Relaxed point defects in Ir3Si2 (P-3m1)

Each is one defect in a periodic cell, named by the atoms that it adds and removes. Nearby atoms may have rearranged, and its site needn't be the most stable one. Unless it was free, the lattice is the bulk crystal's, which may come from another functional.

One interstitial H atom (HIr24Si16), relaxed in r2SCAN with the lattice free:
41
Lattice="3.9982 6.9082 0.0031 0 0.0047 10.2551 0 -13.8211 -10.2613" pbc="T T T"
H 0.002 -13.356 -8.639
Ir 0.002 -11.551 -8.558
Ir 0.002 -9.233 -6.818
Ir 1.992 -5.768 -6.789
Si 1.997 -8.076 -6.173
Si 0.002 -11.53 -6.146
Ir 0.002 -6.933 -5.13
Ir 2.003 -3.463 -5.126
Si 0.002 -9.22 -4.086
Si 2.003 -5.773 -4.079
Ir 0.002 -11.526 -3.459
Ir 2.003 -8.073 -3.455
Ir 0.002 -9.22 -1.677
Ir 2.009 -5.772 -1.664
Ir 0.002 -2.312 -1.661
Ir 1.993 1.136 -1.661
Si 0.002 -11.515 -1.058
Si 1.994 -8.08 -1.053
Si 0.002 -4.619 -1.054
Si 2.009 -1.172 -1.05
Ir 0.002 -6.909 -0.001
Ir 2.009 -3.472 0.011
Ir 0.002 -0.032 0.035
Ir 1.993 3.436 0.014
Si 0.002 -9.216 1.028
Si 1.937 -5.75 1.045
Si 2.066 1.158 1.048
Si 0.002 -2.327 1.053
Ir 1.99 -8.072 1.666
Ir 0.002 -4.596 1.703
Ir 2.013 -1.164 1.669
Ir 0.002 -2.306 3.46
Ir 2.011 1.145 3.47
Si 0.002 -4.607 4.109
Si 2.005 -1.163 4.085
Ir 0.002 -0.008 5.131
Ir 2 3.45 5.133
Si 0.002 -2.309 6.178
Si 2 1.14 6.179
Ir 0.002 -4.616 6.798
Ir 1.999 -1.16 6.804

One interstitial F atom (FIr42Si28), relaxed in r2SCAN with the lattice free:
71
Lattice="1.991 -10.3455 0 5.973 17.2424 0 5.973 17.2424 10.3357" pbc="T T T"
Si 3.995 -2.297 1.048
Si 2.018 1.171 1.043
Si 3.981 4.6 1.048
Si 5.955 8.063 1.043
Si 7.97 11.509 1.048
Si 5.981 14.924 1.043
Si 3.988 11.501 1.069
Ir 2.035 -1.16 1.663
Ir 3.997 2.311 1.691
Ir 5.946 5.729 1.663
Ir 1.997 5.754 1.675
Ir 3.978 9.207 1.691
Ir 7.965 9.243 1.663
Ir 5.98 12.64 1.691
F 5.979 17.249 2.581
Ir 3.997 -2.297 3.47
Ir 3.979 4.598 3.47
Ir 5.941 8.069 3.498
Ir 3.988 11.501 3.486
Ir 7.969 11.512 3.47
Ir 5.984 14.908 3.498
Ir 8.003 18.423 3.498
Si 3.995 2.309 4.113
Si 5.958 5.739 4.119
Si 3.981 9.206 4.113
Si 7.967 9.228 4.119
Si 5.979 12.642 4.113
Si 7.993 16.088 4.119
Si 7.97 22.996 4.092
Ir 5.966 3.455 5.173
Ir 3.974 6.886 5.177
Ir 5.985 10.363 5.173
Ir 7.991 13.797 5.177
Ir 5.979 17.249 5.246
Ir 9.967 17.237 5.173
Ir 7.962 20.717 5.177
Si 5.982 8.049 6.223
Si 3.988 11.501 6.221
Si 7.974 11.504 6.233
Si 9.961 14.945 6.233
Si 5.98 14.954 6.223
Si 7.966 18.397 6.223
Si 9.956 21.849 6.233
Ir 5.983 12.656 6.849
Ir 9.954 19.548 6.849
Ir 9.964 26.438 6.849
Ir 5.972 5.749 6.866
Ir 7.969 9.21 6.866
Ir 7.977 16.095 6.866
Ir 7.97 22.996 6.876
Ir 7.966 11.496 8.648
Ir 5.979 14.941 8.631
Ir 9.958 14.956 8.648
Ir 7.977 18.403 8.631
Ir 9.967 21.846 8.648
Ir 11.944 25.299 8.631
Ir 9.961 28.744 8.621
Si 7.968 9.198 9.274
Si 5.975 12.648 9.264
Si 7.967 16.102 9.274
Si 9.965 19.546 9.264
Si 7.97 22.996 9.275
Si 11.956 22.997 9.274
Si 9.96 26.449 9.264
Ir 7.963 13.789 10.324
Ir 5.979 17.249 10.251
Ir 9.974 17.265 10.32
Ir 7.983 20.697 10.324
Ir 11.96 20.677 10.32
Ir 9.954 24.157 10.324
Ir 11.93 27.597 10.32

One interstitial He atom (HeIr42Si28), relaxed in r2SCAN with the lattice free:
71
Lattice="1.9925 -10.3535 0 5.9776 17.2559 0 5.9776 17.2559 10.2875" pbc="T T T"
Si 3.972 -2.302 1.039
Si 5.951 8.019 1.039
Si 3.994 11.475 1.039
Si 5.967 14.934 1.045
Si 1.984 1.129 1.054
Si 3.974 4.581 1.054
Si 7.959 11.481 1.054
Ir 3.973 -4.585 1.663
Ir 1.979 -1.173 1.68
Ir 4.009 2.262 1.663
Ir 5.969 5.728 1.68
Ir 3.975 9.182 1.679
Ir 7.928 9.161 1.663
Ir 5.968 12.636 1.68
He 1.982 3.43 2.569
Ir 3.978 -2.322 3.457
Ir 5.966 1.126 3.457
Ir 4.007 4.601 3.474
Ir 5.965 8.033 3.457
Ir 7.926 11.5 3.474
Ir 5.967 14.934 3.458
Ir 7.962 18.347 3.474
Si 3.976 2.28 4.083
Si 5.984 5.743 4.098
Si 3.975 9.182 4.092
Si 7.961 9.18 4.083
Si 5.949 12.641 4.098
Si 9.951 12.633 4.083
Si 7.963 16.064 4.098
Ir 5.97 3.426 5.144
Ir 3.972 6.889 5.146
Ir 7.955 6.88 5.144
Ir 5.962 10.325 5.146
Ir 7.962 13.787 5.144
Ir 9.961 17.233 5.146
Ir 7.96 20.685 5.168
Si 5.969 1.126 6.193
Si 5.965 8.031 6.193
Si 7.959 11.479 6.193
Si 5.967 14.934 6.191
Si 9.954 14.936 6.193
Si 7.963 18.386 6.193
Si 9.95 21.838 6.193
Ir 5.965 5.73 6.821
Ir 7.959 9.178 6.823
Ir 5.969 12.631 6.821
Ir 9.95 12.636 6.823
Ir 7.961 16.086 6.821
Ir 9.956 19.536 6.823
Ir 9.953 26.437 6.83
Ir 7.956 11.482 8.602
Ir 5.967 14.934 8.595
Ir 9.952 14.931 8.604
Ir 7.962 18.382 8.602
Ir 11.944 18.386 8.604
Ir 9.954 21.839 8.602
Ir 11.947 25.288 8.604
Si 7.962 9.179 9.231
Si 5.966 12.635 9.232
Si 9.949 12.632 9.231
Si 7.959 16.082 9.232
Si 9.953 19.538 9.231
Si 11.948 22.986 9.232
Si 9.953 26.437 9.234
Ir 7.951 13.785 10.278
Ir 9.95 17.23 10.28
Ir 7.96 20.685 10.257
Ir 11.951 20.692 10.278
Ir 9.957 24.137 10.28
Ir 11.942 27.592 10.28
Ir 11.948 34.482 10.278

One interstitial O atom (Ir42OSi28), relaxed in r2SCAN with the lattice free:
71
Lattice="7.9791 6.874 -0.0047 5.939 17.2373 -0.0467 5.9649 17.2003 10.2802" pbc="T T T"
Ir 5.958 17.228 -0.047
Si 5.899 7.988 0.975
Si 7.938 11.585 0.955
Si 9.95 14.915 1.023
Si 5.967 14.977 1.027
Si 7.945 18.39 0.966
Si 11.93 18.381 1.003
Si 9.927 21.804 1.01
Ir 7.801 9.305 1.422
Ir 3.961 9.195 1.629
Ir 5.942 12.679 1.63
Ir 1.987 5.735 1.651
Ir 7.986 16.104 1.678
Ir 9.926 19.501 1.661
Ir 11.92 22.971 1.651
O 14.302 25.475 2.974
Ir 4 11.482 3.408
Ir 7.942 11.467 3.365
Ir 5.965 14.928 3.441
Ir 9.99 14.856 3.435
Ir 9.934 21.8 3.423
Ir 11.848 25.256 3.426
Ir 8.191 18.209 3.622
Si 3.97 9.179 4.044
Si 5.977 12.627 4.049
Si 7.916 22.922 4.023
Si 8.006 15.94 4.099
Si 10.043 19.52 4.089
Si 11.945 22.947 4.056
Si 13.854 26.531 4.209
Ir 7.977 13.725 5.134
Ir 7.912 20.646 5.083
Ir 11.962 20.649 5.118
Ir 9.928 24.079 5.111
Ir 11.893 27.574 5.087
Ir 5.975 17.144 5.2
Ir 10.102 17.127 5.173
Si 11.942 25.211 6.149
Si 5.984 14.906 6.211
Si 7.956 18.343 6.166
Si 11.949 18.33 6.203
Si 9.95 21.814 6.16
Si 13.918 28.691 6.161
Si 15.961 32.131 6.165
Ir 8.008 16.04 6.818
Ir 9.937 19.507 6.773
Ir 11.944 22.93 6.818
Ir 7.943 22.952 6.779
Ir 9.991 26.371 6.823
Ir 13.919 26.375 6.784
Ir 11.912 29.847 6.769
Ir 17.852 35.608 8.526
Ir 7.952 18.358 8.579
Ir 9.951 21.8 8.56
Ir 11.952 25.233 8.599
Ir 13.928 28.702 8.562
Ir 11.914 32.138 8.561
Ir 15.927 32.129 8.569
Si 9.938 19.511 9.209
Si 11.949 22.927 9.22
Si 7.952 22.952 9.187
Si 9.939 26.416 9.198
Si 13.93 26.402 9.218
Si 11.894 29.847 9.17
Si 13.916 33.298 9.177
Ir 7.988 20.658 10.244
Ir 11.849 27.622 10.159
Ir 13.925 31.015 10.242
Ir 15.905 34.433 10.225
Ir 17.874 37.889 10.232
Ir 9.934 24.073 10.253

One interstitial C atom (CIr42Si28), relaxed in r2SCAN with the lattice free:
71
Lattice="1.9998 -10.3651 0.0026 5.9817 17.2719 -0.0011 5.9854 17.2699 10.3327" pbc="T T T"
Ir 1.995 -3.463 0.006
C 0.995 1.719 0.005
Ir 5.99 3.444 0.004
Ir 2.043 3.541 0.004
Ir 7.929 6.804 0.007
Ir 3.982 6.901 0.007
Ir 5.98 10.354 0.015
Si 4 -2.322 1.072
Si 5.982 1.142 1.08
Si 3.991 4.627 1.08
Si 5.953 8.06 1.069
Si 7.956 11.526 1.073
Si 5.969 14.942 1.081
Si 2.173 1.037 1.243
Ir 3.981 -4.604 1.712
Ir 1.994 -1.212 1.718
Ir 4.026 2.328 1.713
Ir 5.976 5.748 1.706
Ir 3.978 9.211 1.7
Ir 5.97 12.654 1.703
Ir 7.954 9.216 1.769
Ir 3.997 -2.319 3.492
Ir 3.993 4.605 3.488
Ir 5.983 8.059 3.487
Ir 3.989 11.506 3.489
Ir 7.97 11.504 3.492
Ir 5.979 14.953 3.492
Ir 7.981 18.413 3.546
Si 4.007 2.306 4.133
Si 5.984 5.748 4.113
Si 3.988 9.203 4.113
Si 5.978 12.656 4.119
Si 9.973 12.655 4.115
Si 7.98 16.093 4.133
Si 7.975 9.204 4.157
Ir 5.98 3.444 5.176
Ir 3.996 6.899 5.168
Ir 7.971 6.882 5.172
Ir 5.971 10.361 5.168
Ir 7.979 13.808 5.172
Ir 9.987 17.254 5.176
Ir 7.986 20.733 5.172
Si 5.968 8.038 6.212
Si 3.988 11.506 6.23
Si 7.977 11.522 6.211
Si 5.984 14.96 6.229
Si 9.979 14.959 6.224
Si 7.982 18.411 6.187
Si 9.973 21.867 6.231
Ir 7.976 9.202 6.798
Ir 7.979 23.028 6.85
Ir 5.983 5.738 6.857
Ir 5.978 12.662 6.852
Ir 7.988 16.111 6.852
Ir 9.974 19.556 6.857
Ir 9.968 26.474 6.852
Ir 7.981 11.556 8.627
Ir 5.994 14.948 8.633
Ir 9.987 14.961 8.641
Ir 8.003 18.399 8.575
Ir 9.982 21.867 8.638
Ir 11.932 25.287 8.631
Ir 9.979 28.77 8.641
Si 7.802 9.306 9.102
Si 5.975 12.665 9.273
Si 8.002 16.089 9.271
Si 10.004 19.556 9.275
Si 7.988 23.038 9.26
Si 11.967 22.988 9.263
Si 9.975 26.473 9.263
Ir 9.978 17.261 10.328

One interstitial N atom (Ir42NSi28), relaxed in r2SCAN with the lattice free:
71
Lattice="7.9907 6.9218 -0.0209 -17.98 -3.4597 0.0347 -17.998 -3.4703 10.324" pbc="T T T"
Si -15.945 -2.312 0.998
Si -11.967 -2.3 1.048
Si -2.014 1.148 1.016
Si -13.978 1.156 1.045
Si -5.992 1.163 1.032
Si 0.014 4.653 0.962
Si -9.974 1.162 1.052
Ir -13.967 -1.153 1.669
Ir -9.967 -1.142 1.685
Ir -5.984 -1.14 1.658
Ir -11.984 2.303 1.665
Ir -7.978 2.321 1.679
Ir -4.004 2.314 1.655
Ir -0.006 2.306 1.661
Ir -20.076 -2.361 3.442
Ir -15.914 -2.329 3.446
Ir -13.976 1.157 3.447
Ir -5.995 1.17 3.446
Ir -3.982 4.609 3.429
Ir 0.016 4.687 3.414
N -17.08 -0.633 3.52
Ir -9.994 1.152 3.46
Si -23.932 -4.561 4.094
Si -13.915 -1.145 4.072
Si -10.009 -1.137 4.098
Si -11.995 2.275 4.091
Si -7.997 2.283 4.094
Si -4.026 2.32 4.082
Si -18.329 -1.35 4.428
Ir -7.994 -0.015 5.13
Ir -9.981 3.414 5.145
Ir -6.004 3.474 5.119
Ir -21.994 -3.472 5.188
Ir -20.016 0.039 5.166
Ir -15.918 0.038 5.157
Ir -11.995 -0.007 5.155
Si -23.98 -2.324 6.227
Si -15.987 -2.327 6.225
Si -12.037 -2.289 6.239
Si -9.988 1.113 6.232
Si -18 1.163 6.231
Si -13.981 1.166 6.225
Si -20.03 -2.333 6.277
Ir -22.001 -1.143 6.847
Ir -17.98 -1.15 6.839
Ir -11.984 2.292 6.84
Ir -7.993 2.291 6.813
Ir -27.988 -4.626 6.879
Ir -14.014 -1.142 6.853
Ir -15.997 2.288 6.85
Ir -23.988 -2.317 8.631
Ir -19.987 -2.311 8.645
Ir -16.002 -2.307 8.626
Ir -21.984 1.14 8.648
Ir -17.996 1.144 8.64
Ir -13.994 1.145 8.639
Ir -27.978 -2.3 8.664
Si -27.981 -4.612 9.284
Si -23.987 -4.616 9.269
Si -25.976 -1.151 9.26
Si -21.992 -1.168 9.262
Si -17.99 -1.158 9.29
Si -13.99 -1.163 9.255
Si -12 2.299 9.254
Ir -29.962 -3.475 10.333
Ir -21.989 -3.463 10.309
Ir -25.983 -3.445 10.321
Ir -17.994 -3.45 10.319
Ir -23.986 -0.012 10.301
Ir -19.982 -0.015 10.321
Ir -15.998 -0.009 10.312
